Relaxed structures from a DFT study of Mg on Zr's site next to a vacancy of O in ZrO2 (P21/c)

They can include metastable forms and reference structures, such as a clean host or a free molecule. Learned potentials proposed many of the starting structures, and made any amorphous part.

A periodic cell (MgO95Zr47), relaxed in HSE06:
143
Lattice="-4.2653 -10.3944 -5.2491 4.2653 -10.3944 5.2491 -11.1837 5.1972 5.2491" pbc="T T T"
Zr -3.344 -10.165 -3.692
O -4.929 -9.053 -2.743
O -4.48 -11.728 -2.495
O -4.494 -6.528 -2.497
O -7.731 -9.47 -1.87
O -2.598 -14.694 -1.843
O -2.601 -9.497 -1.828
O -2.616 -4.319 -1.808
Zr -6.049 -10.617 -1.525
Zr -6.047 -5.412 -1.524
Zr -3.813 -13.216 -1.098
Zr -8.956 -8.018 -1.103
Zr -3.815 -8.004 -1.102
O -2.082 -17.316 -0.806
O -7.264 -12.091 -0.783
O -2.108 -12.103 -0.789
O -12.442 -6.894 -0.796
O -7.274 -6.865 -0.762
O -2.108 -6.885 -0.804
O -0.197 -19.505 -0.085
O -5.381 -14.343 -0.119
O -0.22 -14.296 -0.131
O -10.52 -9.133 -0.13
O -5.376 -9.135 -0.128
O -0.272 -9.092 -0.128
O -10.535 -3.949 -0.121
O -5.374 -3.936 -0.12
O -0.238 -3.911 -0.128
O -4.927 -11.67 0.125
O -10.094 -6.481 0.121
O -4.927 -6.461 0.122
O -3.048 -13.904 0.782
O -8.181 -8.723 0.76
O -3.056 -8.676 0.789
O -8.177 -3.551 0.762
O -13.336 -3.489 0.797
O -3.053 -3.469 0.787
Zr -1.33 -17.947 1.109
Zr -6.516 -12.78 1.103
Zr -1.349 -12.793 1.094
Zr -11.647 -7.601 1.094
Zr -6.491 -7.58 1.102
Zr -1.383 -7.511 1.07
Zr -11.624 -2.384 1.106
Zr -6.496 -2.395 1.11
Zr -1.339 -2.387 1.096
Zr -4.262 -15.378 1.527
Zr 0.937 -15.324 1.521
Zr -9.398 -10.167 1.532
Zr -4.247 -10.175 1.522
Zr 0.702 -10.084 1.478
Zr -9.396 -5.001 1.537
Zr -4.272 -4.962 1.531
Zr 0.908 -4.976 1.52
Zr -4.244 0.211 1.516
O -2.562 -16.512 1.84
O -7.702 -11.299 1.849
O -2.526 -11.289 1.832
O -12.846 -6.114 1.846
O -2.551 -6.057 1.827
O -2.533 -0.9 1.825
O -7.743 -6.183 1.919
O -7.698 -0.934 1.859
O -5.837 -14.266 2.504
O -0.673 -14.241 2.509
O -10.971 -9.082 2.488
O -5.81 -9.064 2.492
O -0.697 -9.025 2.484
O -10.971 -3.886 2.505
O -5.82 -3.86 2.512
O -0.665 -3.858 2.497
O -5.804 1.327 2.49
O -5.377 -16.926 2.741
O -10.504 -11.729 2.749
O -5.358 -11.737 2.742
O -0.184 -11.7 2.731
O -5.369 -6.531 2.728
O -0.214 -6.531 2.741
O -10.5 -1.366 2.739
O -10.516 -6.543 2.765
O -5.352 -1.333 2.754
O 1.694 -9.603 3.27
O -8.682 -14.724 3.419
O -3.485 -14.687 3.388
O -3.482 -9.508 3.404
O -8.602 -9.445 3.424
O -8.618 -4.263 3.376
O -3.486 -4.295 3.414
O -8.603 0.922 3.404
Zr -6.961 -15.825 3.722
Zr -12.06 -10.594 3.719
Zr -6.903 -10.612 3.727
Zr -1.815 -10.633 3.74
Zr -12.086 -5.436 3.709
Zr -1.779 -5.42 3.725
Zr -12.057 -0.193 3.693
Zr -6.935 -0.228 3.725
Zr -6.946 -5.462 3.783
Zr -9.808 -13.192 4.148
Zr 0.471 -13.205 4.146
Zr 0.488 -8.023 4.142
Zr -9.829 -2.831 4.132
Zr -9.879 2.375 4.102
Zr -4.705 -13.233 4.151
Zr -9.761 -7.975 4.231
Zr -4.696 -8 4.16
Zr -4.699 -2.832 4.162
O 2.189 -12.081 4.395
O -2.95 -6.914 4.447
O -8.122 -12.094 4.458
O -2.996 -12.104 4.468
O -8.155 -1.697 4.49
O -8.207 -6.73 4.684
O -6.207 -9.179 5.102
O -1.079 -9.142 5.108
O -6.285 -3.941 5.146
O -5.71 -6.474 5.327
O -5.792 -11.691 5.372
O -0.663 -11.672 5.372
O -10.955 -11.638 5.372
O -0.619 -6.489 5.361
O -10.98 -6.412 5.388
O -5.82 -1.272 5.384
O -10.955 -1.247 5.36
O -10.943 3.948 5.394
O -3.889 -8.724 6.021
O 1.271 -8.747 5.97
O -9.066 -3.619 6.007
O -3.953 -3.518 6.046
O -9.088 1.684 6.003
O -9.117 -8.623 6.115
Mg -7.256 -7.805 6.234
Zr -2.223 -7.584 6.341
Zr -7.382 -2.39 6.357
Zr -5.128 -10.171 6.771
Zr -5.19 -5.035 6.753
O -8.556 -11.276 7.069
O -3.46 -6.127 7.091
O -8.593 -0.93 7.097
O -6.647 -9.105 7.771
O -6.746 -3.862 7.773
O -6.499 -6.486 7.946
Zr -7.746 -5.346 9.099

A periodic cell (MgO95Zr47, charge -1, net moment 1 μB), relaxed in HSE06:
143
Lattice="-4.2653 -10.3944 -5.2491 4.2653 -10.3944 5.2491 -11.1837 5.1972 5.2491" pbc="T T T"
Zr -3.358 -10.175 -3.718
O -4.931 -9.064 -2.751
O -4.48 -11.73 -2.499
O -4.491 -6.541 -2.501
O -2.602 -14.687 -1.842
O -7.743 -9.489 -1.846
O -2.602 -9.5 -1.839
O -2.62 -4.328 -1.81
Zr -6.047 -10.616 -1.526
Zr -6.042 -5.417 -1.531
Zr -3.81 -13.213 -1.097
Zr -8.958 -8.016 -1.1
Zr -3.801 -8.011 -1.105
O -2.094 -17.291 -0.793
O -7.257 -12.1 -0.793
O -2.108 -12.093 -0.784
O -12.422 -6.896 -0.797
O -7.262 -6.88 -0.777
O -2.094 -6.903 -0.8
O -0.221 -19.512 -0.116
O -5.38 -14.334 -0.124
O -0.239 -14.308 -0.128
O -10.521 -9.132 -0.125
O -5.373 -9.132 -0.129
O -0.239 -9.11 -0.133
O -10.529 -3.947 -0.124
O -5.375 -3.937 -0.124
O -0.239 -3.918 -0.124
O -4.93 -11.664 0.124
O -10.083 -6.476 0.124
O -4.92 -6.462 0.116
O -3.05 -13.894 0.785
O -8.186 -8.708 0.772
O -3.047 -8.689 0.787
O -13.344 -3.499 0.787
O -8.184 -3.529 0.773
O -3.052 -3.476 0.79
Zr -1.33 -17.958 1.098
Zr -6.516 -12.783 1.099
Zr -1.339 -12.78 1.097
Zr -11.649 -7.591 1.097
Zr -6.486 -7.577 1.098
Zr -1.351 -7.552 1.08
Zr -11.632 -2.385 1.101
Zr -6.493 -2.385 1.107
Zr -1.337 -2.383 1.092
Zr -4.255 -15.373 1.526
Zr 0.932 -15.334 1.514
Zr -9.398 -10.165 1.532
Zr -4.248 -10.175 1.527
Zr 0.833 -10.135 1.528
Zr -9.396 -4.994 1.535
Zr -4.26 -4.971 1.526
Zr 0.908 -4.971 1.518
Zr -4.246 0.217 1.522
O -2.55 -16.495 1.836
O -7.698 -11.295 1.838
O -2.541 -11.296 1.837
O -12.847 -6.108 1.841
O -2.542 -6.078 1.824
O -7.697 -0.919 1.85
O -2.534 -0.893 1.823
O -7.721 -6.148 1.881
O -5.828 -14.261 2.501
O -0.672 -14.251 2.505
O -10.968 -9.07 2.495
O -5.817 -9.062 2.492
O -0.679 -9.043 2.502
O -10.972 -3.881 2.499
O -5.813 -3.859 2.505
O -0.668 -3.858 2.497
O -5.807 1.333 2.499
O -5.369 -16.924 2.746
O -10.505 -11.726 2.747
O -5.362 -11.734 2.746
O -0.206 -11.719 2.746
O -5.365 -6.534 2.723
O -0.211 -6.528 2.741
O -10.502 -1.363 2.741
O -10.516 -6.533 2.761
O -5.355 -1.332 2.751
O -8.661 -14.711 3.412
O -3.486 -14.691 3.4
O -8.613 -9.467 3.418
O -3.486 -9.504 3.406
O 1.661 -9.518 3.381
O -8.625 -4.274 3.389
O -3.486 -4.303 3.411
O -8.607 0.923 3.403
Zr -6.955 -15.82 3.72
Zr -12.067 -10.597 3.723
Zr -6.915 -10.614 3.731
Zr -1.8 -10.618 3.73
Zr -12.077 -5.426 3.722
Zr -1.782 -5.422 3.721
Zr -12.058 -0.198 3.699
Zr -6.937 -0.222 3.721
Zr -6.942 -5.46 3.772
Zr -9.828 -13.212 4.142
Zr 0.465 -13.213 4.141
Zr 0.469 -8.014 4.149
Zr -9.833 -2.83 4.141
Zr -9.879 2.388 4.1
Zr -4.698 -13.224 4.152
Zr -9.778 -7.986 4.221
Zr -4.706 -8.002 4.165
Zr -4.699 -2.833 4.158
O 2.175 -12.098 4.413
O -2.955 -6.916 4.446
O -8.129 -12.099 4.457
O -2.99 -12.1 4.466
O -8.146 -1.692 4.479
O -8.186 -6.784 4.596
O -6.217 -9.176 5.107
O -1.096 -9.137 5.124
O -6.282 -3.936 5.136
O -5.719 -6.465 5.319
O -5.798 -11.687 5.375
O -0.658 -11.665 5.374
O -10.95 -11.644 5.367
O -0.64 -6.467 5.371
O -10.968 -6.439 5.392
O -5.808 -1.267 5.377
O -10.949 -1.25 5.364
O -10.95 3.934 5.381
O -3.901 -8.711 6.029
O 1.236 -8.703 6.022
O -9.061 -3.553 6.028
O -3.949 -3.515 6.039
O -9.087 1.693 6.013
O -9.115 -8.659 6.086
Mg -7.294 -7.766 6.247
Zr -2.225 -7.579 6.344
Zr -7.373 -2.38 6.353
Zr -5.142 -10.162 6.774
Zr -5.192 -5.041 6.755
O -8.562 -11.29 7.075
O -3.443 -6.112 7.084
O -8.583 -0.909 7.092
O -6.664 -9.104 7.775
O -6.726 -3.857 7.755
O -6.37 -6.502 7.967
Zr -7.8 -5.389 9.008

A periodic cell (MgO95Zr47, charge -2), relaxed in HSE06:
143
Lattice="-4.2653 -10.3944 -5.2491 4.2653 -10.3944 5.2491 -11.1837 5.1972 5.2491" pbc="T T T"
Zr -3.375 -10.189 -3.765
O -4.938 -9.071 -2.754
O -4.493 -11.72 -2.479
O -4.473 -6.548 -2.508
O -2.61 -14.682 -1.835
O -7.763 -9.494 -1.827
O -2.608 -9.504 -1.835
O -2.618 -4.331 -1.827
Zr -6.052 -10.615 -1.525
Zr -6.032 -5.411 -1.533
Zr -3.817 -13.207 -1.102
Zr -8.959 -8.008 -1.099
Zr -3.8 -8.027 -1.11
O -2.11 -17.282 -0.788
O -7.259 -12.097 -0.79
O -2.113 -12.087 -0.783
O -12.39 -6.907 -0.795
O -7.245 -6.898 -0.788
O -2.095 -6.912 -0.794
O -0.208 -19.515 -0.145
O -5.381 -14.318 -0.125
O -0.244 -14.319 -0.127
O -10.522 -9.13 -0.124
O -5.382 -9.126 -0.125
O -0.221 -9.126 -0.12
O -10.518 -3.939 -0.122
O -5.385 -3.932 -0.107
O -0.233 -3.946 -0.126
O -4.933 -11.654 0.132
O -10.068 -6.463 0.125
O -4.914 -6.46 0.116
O -3.052 -13.886 0.791
O -8.2 -8.688 0.799
O -3.057 -8.694 0.791
O -13.311 -3.534 0.796
O -8.2 -3.49 0.804
O -3.055 -3.504 0.811
Zr -1.32 -17.998 1.07
Zr -6.499 -12.782 1.102
Zr -1.336 -12.769 1.103
Zr -11.654 -7.582 1.095
Zr -6.485 -7.571 1.095
Zr -1.337 -7.583 1.101
Zr -11.651 -2.387 1.092
Zr -6.487 -2.377 1.103
Zr -1.338 -2.349 1.069
Zr -4.237 -15.378 1.527
Zr 0.896 -15.371 1.521
Zr -9.397 -10.17 1.528
Zr -4.256 -10.174 1.533
Zr -9.405 -4.981 1.529
Zr -4.253 -4.972 1.527
Zr 0.901 -4.965 1.515
Zr -4.252 0.227 1.526
Zr 0.945 -10.169 1.56
O -2.53 -16.486 1.832
O -7.695 -11.288 1.833
O -2.56 -11.298 1.84
O -12.83 -6.099 1.844
O -7.689 -6.089 1.831
O -2.546 -6.095 1.832
O -7.69 -0.873 1.817
O -2.556 -0.888 1.849
O -5.812 -14.255 2.505
O -0.671 -14.264 2.495
O -10.968 -9.066 2.501
O -5.829 -9.058 2.501
O -0.721 -9.062 2.498
O -10.961 -3.862 2.507
O -5.829 -3.862 2.527
O -0.67 -3.862 2.503
O -5.823 1.345 2.503
O -10.558 -11.774 2.747
O -0.229 -11.731 2.749
O -10.507 -6.534 2.749
O -5.365 -6.535 2.737
O -0.216 -6.536 2.74
O -10.511 -1.329 2.75
O -5.339 -16.923 2.754
O -5.369 -11.73 2.755
O -5.371 -1.333 2.751
O -8.659 -14.717 3.426
O -3.484 -14.697 3.423
O -8.656 -9.519 3.423
O -3.506 -9.508 3.423
O 1.619 -9.472 3.4
O -8.644 -4.316 3.426
O -3.498 -4.304 3.421
O -8.657 0.912 3.412
Zr -6.945 -15.815 3.715
Zr -12.098 -10.618 3.724
Zr -6.941 -10.626 3.739
Zr -1.782 -10.612 3.723
Zr -12.083 -5.416 3.728
Zr -6.937 -5.427 3.731
Zr -1.779 -5.416 3.719
Zr -12.08 -0.219 3.724
Zr -6.956 -0.202 3.714
Zr -9.87 -13.252 4.129
Zr 0.469 -8.047 4.131
Zr -9.896 2.452 4.139
Zr -4.691 -13.214 4.156
Zr 0.512 -13.185 4.168
Zr -9.848 -8.015 4.16
Zr -4.707 -8.014 4.159
Zr -9.832 -2.816 4.16
Zr -4.697 -2.823 4.17
O -8.135 -6.918 4.438
O -8.116 -1.713 4.426
O -8.125 -12.113 4.452
O -2.985 -12.102 4.463
O 2.169 -12.134 4.484
O -2.989 -6.902 4.451
O -6.261 -9.145 5.13
O -1.119 -9.133 5.129
O -6.285 -3.943 5.176
O -5.818 -6.468 5.342
O -5.799 -11.665 5.377
O -0.661 -11.654 5.379
O -10.96 -11.639 5.368
O -10.966 -6.467 5.368
O -0.671 -6.441 5.375
O -10.952 -1.267 5.37
O -5.797 -1.256 5.376
O -10.882 3.864 5.449
O -9.093 -8.696 6.041
O -3.94 -8.677 6.041
O 1.207 -8.682 6.049
O -9.068 -3.47 6.045
O -3.924 -3.499 6.033
O -9.074 1.695 6.031
Zr -2.229 -7.559 6.346
Zr -7.392 -7.527 6.383
Zr -7.343 -2.37 6.358
Zr -5.146 -10.157 6.783
Zr -5.179 -4.972 6.801
O -8.598 -6.101 7.039
O -8.575 -11.294 7.078
O -3.395 -6.082 7.091
O -8.581 -0.879 7.08
O -6.726 -9.043 7.758
O -6.223 -6.492 7.968
Mg -7.914 -5.416 8.967

A periodic cell (MgO95Zr47), relaxed in DD-r2SCAN (20.6% exact exchange):
143
Lattice="-4.2734 -10.3983 -5.2344 4.2734 -10.3983 5.2344 -11.1317 5.1992 5.2344" pbc="T T T"
Zr -3.35 -10.172 -3.681
O -4.932 -9.053 -2.728
O -4.469 -11.732 -2.493
O -4.481 -6.529 -2.495
O -2.614 -14.721 -1.815
O -7.73 -9.491 -1.845
O -2.618 -9.523 -1.801
O -2.632 -4.342 -1.78
Zr -6.035 -10.614 -1.518
Zr -6.032 -5.406 -1.519
Zr -3.808 -13.215 -1.093
Zr -8.936 -8.014 -1.098
Zr -3.808 -7.999 -1.098
O -2.062 -17.342 -0.819
O -7.231 -12.114 -0.795
O -2.09 -12.129 -0.805
O -12.393 -6.918 -0.812
O -7.24 -6.884 -0.776
O -2.085 -6.91 -0.819
O -0.203 -19.514 -0.077
O -5.374 -14.348 -0.11
O -0.224 -14.302 -0.122
O -10.497 -9.136 -0.122
O -5.367 -9.137 -0.12
O -0.276 -9.097 -0.119
O -10.513 -3.95 -0.112
O -5.365 -3.937 -0.112
O -0.245 -3.914 -0.119
O -4.905 -11.67 0.12
O -10.057 -6.479 0.117
O -4.904 -6.459 0.117
O -3.052 -13.884 0.801
O -8.169 -8.705 0.776
O -3.06 -8.654 0.808
O -13.311 -3.464 0.818
O -8.164 -3.533 0.776
O -3.055 -3.447 0.805
Zr -1.318 -17.957 1.107
Zr -6.491 -12.787 1.103
Zr -1.34 -12.8 1.094
Zr -11.608 -7.607 1.094
Zr -6.465 -7.586 1.1
Zr -1.372 -7.519 1.071
Zr -11.585 -2.387 1.105
Zr -6.472 -2.399 1.108
Zr -1.329 -2.391 1.096
Zr -4.245 -15.387 1.525
Zr 0.941 -15.331 1.519
Zr -9.366 -10.172 1.53
Zr -4.23 -10.182 1.519
Zr 0.709 -10.095 1.477
Zr -9.365 -5.005 1.535
Zr -4.253 -4.967 1.527
Zr 0.91 -4.982 1.518
Zr -4.227 0.207 1.514
O -2.532 -16.495 1.817
O -7.657 -11.279 1.829
O -2.495 -11.267 1.808
O -12.784 -6.09 1.822
O -2.518 -6.034 1.804
O -7.655 -0.912 1.837
O -2.503 -0.878 1.805
O -7.701 -6.168 1.903
O -5.818 -14.268 2.506
O -0.668 -14.244 2.51
O -10.936 -9.081 2.49
O -5.791 -9.063 2.493
O -0.689 -9.029 2.485
O -10.937 -3.883 2.506
O -5.8 -3.859 2.512
O -0.66 -3.857 2.499
O -5.785 1.331 2.491
O -5.343 -16.932 2.73
O -10.455 -11.732 2.738
O -5.324 -11.74 2.73
O -0.168 -11.707 2.721
O -5.335 -6.533 2.717
O -0.196 -6.536 2.73
O -10.453 -1.364 2.727
O -5.319 -1.334 2.742
O -10.467 -6.545 2.756
O 1.694 -9.616 3.275
O -8.663 -14.753 3.434
O -3.477 -14.712 3.397
O -8.578 -9.462 3.436
O -3.475 -9.531 3.415
O -8.591 -4.277 3.38
O -3.478 -4.316 3.425
O -8.583 0.903 3.415
Zr -6.926 -15.824 3.715
Zr -12.01 -10.591 3.712
Zr -6.868 -10.607 3.72
Zr -1.793 -10.629 3.732
Zr -12.036 -5.431 3.701
Zr -1.759 -5.415 3.717
Zr -12.008 -0.186 3.686
Zr -6.9 -0.221 3.716
Zr -6.908 -5.454 3.773
Zr -9.767 -13.189 4.139
Zr -4.677 -13.231 4.14
Zr 0.485 -13.203 4.136
Zr 0.503 -8.019 4.131
Zr -9.787 -2.825 4.122
Zr -9.838 2.383 4.091
Zr -9.719 -7.968 4.225
Zr -4.669 -7.997 4.152
Zr -4.67 -2.825 4.152
O -8.065 -12.12 4.427
O -2.954 -12.128 4.437
O 2.211 -12.1 4.372
O -2.909 -6.936 4.417
O -8.1 -1.713 4.464
O -8.157 -6.737 4.673
O -6.18 -9.178 5.097
O -1.063 -9.144 5.101
O -6.251 -3.941 5.138
O -5.668 -6.471 5.311
O -0.589 -6.487 5.342
O -10.894 -1.246 5.343
O -5.747 -11.689 5.353
O -0.633 -11.672 5.353
O -10.894 -11.639 5.353
O -10.926 -6.412 5.368
O -5.774 -1.268 5.365
O -10.882 3.951 5.373
O -3.869 -8.705 6.024
O 1.278 -8.73 5.971
O -9.022 -3.607 6.004
O -9.054 1.708 6.008
O -9.083 -8.597 6.125
O -3.933 -3.495 6.051
Mg -7.217 -7.804 6.228
Zr -2.19 -7.59 6.325
Zr -7.333 -2.392 6.341
Zr -5.148 -5.039 6.737
Zr -5.092 -10.175 6.753
O -8.487 -11.254 7.03
O -3.406 -6.104 7.054
O -8.527 -0.91 7.062
O -6.606 -9.101 7.755
O -6.703 -3.859 7.758
O -6.445 -6.487 7.916
Zr -7.69 -5.344 9.074

A periodic cell (MgO95Zr47, charge -2), relaxed in DD-r2SCAN (20.6% exact exchange):
143
Lattice="-4.2734 -10.3983 -5.2344 4.2734 -10.3983 5.2344 -11.1317 5.1992 5.2344" pbc="T T T"
Zr -3.381 -10.198 -3.757
O -4.942 -9.074 -2.742
O -4.481 -11.728 -2.481
O -4.461 -6.554 -2.509
O -2.627 -14.714 -1.808
O -7.764 -9.523 -1.801
O -2.625 -9.533 -1.81
O -2.636 -4.36 -1.8
Zr -6.038 -10.615 -1.521
Zr -6.018 -5.41 -1.529
Zr -3.811 -13.208 -1.1
Zr -8.938 -8.008 -1.095
Zr -3.794 -8.026 -1.107
O -2.088 -17.315 -0.809
O -7.223 -12.127 -0.808
O -2.09 -12.117 -0.802
O -12.34 -6.935 -0.813
O -7.21 -6.925 -0.806
O -2.073 -6.941 -0.814
O -0.215 -19.528 -0.145
O -5.371 -14.327 -0.119
O -0.249 -14.328 -0.119
O -10.499 -9.137 -0.116
O -5.374 -9.133 -0.118
O -0.227 -9.133 -0.114
O -0.238 -3.951 -0.119
O -10.495 -3.943 -0.116
O -5.377 -3.938 -0.102
O -4.91 -11.658 0.125
O -10.031 -6.465 0.118
O -4.892 -6.462 0.109
O -3.056 -13.868 0.81
O -8.19 -8.669 0.818
O -3.061 -8.674 0.809
O -13.29 -3.508 0.815
O -8.19 -3.468 0.823
O -3.061 -3.479 0.828
Zr -1.31 -18.012 1.065
Zr -6.474 -12.794 1.098
Zr -1.325 -12.78 1.1
Zr -11.614 -7.589 1.093
Zr -6.461 -7.58 1.092
Zr -1.326 -7.593 1.097
Zr -11.612 -2.394 1.088
Zr -6.462 -2.384 1.1
Zr -1.328 -2.356 1.065
Zr -4.219 -15.39 1.521
Zr 0.899 -15.384 1.516
Zr -9.366 -10.181 1.525
Zr -4.239 -10.184 1.528
Zr -9.372 -4.989 1.525
Zr -4.235 -4.981 1.521
Zr 0.903 -4.974 1.511
Zr -4.235 0.22 1.521
Zr 0.95 -10.179 1.557
O -2.498 -16.471 1.805
O -7.649 -11.27 1.807
O -2.528 -11.279 1.815
O -12.769 -6.077 1.816
O -7.641 -6.067 1.805
O -2.513 -6.075 1.805
O -7.642 -0.852 1.791
O -2.524 -0.867 1.823
O -5.791 -14.26 2.504
O -0.665 -14.268 2.495
O -10.933 -9.065 2.502
O -5.809 -9.06 2.501
O -0.714 -9.063 2.498
O -10.927 -3.862 2.505
O -5.809 -3.863 2.525
O -0.666 -3.862 2.501
O -5.803 1.346 2.503
O -5.306 -16.934 2.74
O -10.506 -11.774 2.732
O -5.335 -11.738 2.74
O -0.209 -11.738 2.734
O -10.459 -6.539 2.735
O -5.331 -6.54 2.724
O -0.195 -6.541 2.726
O -10.462 -1.334 2.735
O -5.336 -1.338 2.737
O -8.635 -14.745 3.436
O -3.477 -14.728 3.433
O -8.636 -9.549 3.435
O -3.498 -9.535 3.433
O 1.611 -9.508 3.414
O -8.624 -4.344 3.438
O -3.489 -4.331 3.429
O -8.634 0.885 3.423
Zr -6.908 -15.818 3.704
Zr -12.046 -10.617 3.714
Zr -6.905 -10.626 3.728
Zr -1.76 -10.612 3.712
Zr -12.032 -5.413 3.718
Zr -6.9 -5.425 3.722
Zr -1.756 -5.415 3.708
Zr -12.029 -0.215 3.714
Zr -6.918 -0.2 3.705
Zr -9.827 -13.252 4.114
Zr -4.662 -13.215 4.143
Zr -9.803 -8.013 4.148
Zr -4.678 -8.013 4.147
Zr 0.484 -8.048 4.119
Zr -9.788 -2.813 4.147
Zr -9.85 2.454 4.127
Zr 0.525 -13.187 4.154
Zr -4.667 -2.821 4.157
O 2.201 -12.164 4.446
O -8.066 -12.143 4.418
O -2.942 -12.132 4.43
O -8.074 -6.949 4.404
O -2.946 -6.928 4.418
O -8.055 -1.742 4.391
O -6.231 -9.15 5.123
O -1.103 -9.14 5.121
O -6.253 -3.948 5.166
O -10.899 -11.643 5.345
O -10.904 -6.467 5.347
O -5.772 -6.469 5.324
O -10.892 -1.266 5.347
O -5.754 -11.667 5.355
O -0.63 -11.658 5.356
O -0.639 -6.445 5.353
O -5.751 -1.257 5.354
O -10.828 3.869 5.423
O -9.061 -8.673 6.048
O -3.921 -8.658 6.045
O -3.903 -3.481 6.033
O -9.041 1.719 6.037
O 1.21 -8.662 6.053
O -9.038 -3.444 6.051
Zr -2.196 -7.568 6.329
Zr -7.294 -2.378 6.342
Zr -7.342 -7.537 6.365
Zr -5.105 -10.169 6.763
Zr -5.141 -4.978 6.785
O -8.504 -11.273 7.036
O -8.518 -6.071 6.995
O -8.51 -0.855 7.039
O -3.342 -6.062 7.052
O -6.681 -9.047 7.743
O -6.17 -6.5 7.945
Mg -7.857 -5.424 8.947

A periodic cell (MgO95Zr47), relaxed in r2SCAN:
143
Lattice="-4.2817 -10.4501 -5.2588 4.2817 -10.4501 5.2588 -11.1779 5.2251 5.2588" pbc="T T T"
Zr -3.359 -10.218 -3.7
O -4.95 -9.097 -2.741
O -4.478 -11.792 -2.504
O -4.489 -6.562 -2.505
O -2.621 -14.799 -1.818
O -2.626 -9.573 -1.805
O -7.757 -9.544 -1.847
O -2.637 -4.365 -1.785
Zr -6.053 -10.671 -1.523
Zr -6.049 -5.438 -1.524
Zr -3.821 -13.285 -1.1
Zr -8.968 -8.059 -1.105
Zr -3.822 -8.044 -1.105
O -2.067 -17.431 -0.827
O -7.254 -12.178 -0.804
O -2.095 -12.194 -0.814
O -12.436 -6.957 -0.822
O -7.263 -6.924 -0.787
O -2.091 -6.947 -0.828
O -0.207 -19.611 -0.078
O -5.396 -14.42 -0.112
O -0.228 -14.374 -0.124
O -10.538 -9.183 -0.123
O -5.39 -9.184 -0.121
O -0.282 -9.141 -0.122
O -10.554 -3.97 -0.114
O -5.387 -3.957 -0.115
O -0.248 -3.934 -0.121
O -4.919 -11.727 0.122
O -10.09 -6.511 0.118
O -4.918 -6.49 0.119
O -3.065 -13.948 0.811
O -8.2 -8.743 0.787
O -3.073 -8.694 0.817
O -13.36 -3.477 0.827
O -8.195 -3.544 0.786
O -3.067 -3.462 0.813
Zr -1.322 -18.041 1.115
Zr -1.344 -12.859 1.101
Zr -6.514 -12.846 1.11
Zr -11.648 -7.641 1.101
Zr -6.487 -7.619 1.107
Zr -1.377 -7.551 1.077
Zr -11.625 -2.394 1.112
Zr -6.494 -2.406 1.116
Zr -1.333 -2.397 1.103
Zr -4.264 -15.459 1.53
Zr 0.941 -15.402 1.524
Zr -9.403 -10.219 1.534
Zr -4.249 -10.228 1.525
Zr 0.706 -10.141 1.486
Zr -9.403 -5.024 1.539
Zr -4.273 -4.987 1.532
Zr 0.909 -5.002 1.523
Zr -4.246 0.213 1.52
O -2.541 -16.572 1.82
O -7.686 -11.331 1.832
O -2.506 -11.319 1.811
O -12.831 -6.117 1.825
O -2.529 -6.06 1.808
O -7.683 -0.913 1.841
O -2.514 -0.878 1.809
O -7.728 -6.191 1.902
O -5.846 -14.338 2.516
O -0.676 -14.314 2.52
O -10.981 -9.125 2.502
O -5.819 -9.107 2.504
O -0.7 -9.072 2.496
O -10.983 -3.902 2.517
O -5.827 -3.877 2.522
O -0.669 -3.875 2.51
O -5.812 1.339 2.502
O -5.361 -17.017 2.744
O -5.344 -11.8 2.744
O -0.17 -11.765 2.735
O -5.354 -6.566 2.732
O -0.197 -6.569 2.744
O -10.489 -1.373 2.741
O -10.493 -11.792 2.751
O -10.504 -6.579 2.769
O -5.338 -1.341 2.757
O 1.693 -9.664 3.297
O -3.495 -14.789 3.419
O -3.493 -9.582 3.437
O -8.628 -4.303 3.402
O -3.495 -4.341 3.446
O -8.619 0.903 3.437
O -8.699 -14.831 3.455
O -8.614 -9.516 3.458
Zr -6.953 -15.908 3.734
Zr -6.895 -10.665 3.74
Zr -12.055 -10.649 3.732
Zr -12.082 -5.463 3.721
Zr -1.768 -5.447 3.736
Zr -12.052 -0.191 3.705
Zr -6.927 -0.227 3.736
Zr -1.803 -10.687 3.751
Zr -6.934 -5.486 3.791
Zr 0.498 -8.063 4.149
Zr -9.829 -2.845 4.14
Zr -9.88 2.391 4.108
Zr -9.808 -13.261 4.156
Zr -4.701 -13.302 4.157
Zr 0.481 -13.272 4.153
Zr -9.762 -8.014 4.24
Zr -4.694 -8.041 4.169
Zr -4.694 -2.844 4.169
O -8.099 -12.185 4.442
O 2.213 -12.162 4.39
O -2.926 -6.974 4.433
O -2.97 -12.193 4.453
O -8.134 -1.726 4.48
O -8.188 -6.781 4.682
O -6.214 -9.223 5.121
O -1.077 -9.191 5.124
O -6.283 -3.963 5.16
O -5.692 -6.504 5.339
O -10.936 -11.696 5.379
O -5.771 -11.746 5.379
O -0.639 -11.729 5.38
O -0.596 -6.518 5.368
O -10.967 -6.442 5.394
O -10.936 -1.251 5.369
O -5.799 -1.274 5.392
O -10.923 3.971 5.398
O 1.272 -8.767 6.007
O -9.062 -3.625 6.037
O -9.094 1.72 6.041
O -3.892 -8.744 6.059
O -3.955 -3.509 6.085
O -9.124 -8.634 6.159
Mg -7.249 -7.837 6.259
Zr -2.204 -7.623 6.356
Zr -7.366 -2.4 6.372
Zr -5.12 -10.223 6.783
Zr -5.177 -5.06 6.766
O -8.525 -11.306 7.058
O -3.425 -6.13 7.081
O -8.566 -0.912 7.09
O -6.643 -9.146 7.789
O -6.741 -3.879 7.792
O -6.481 -6.523 7.949
Zr -7.728 -5.375 9.115
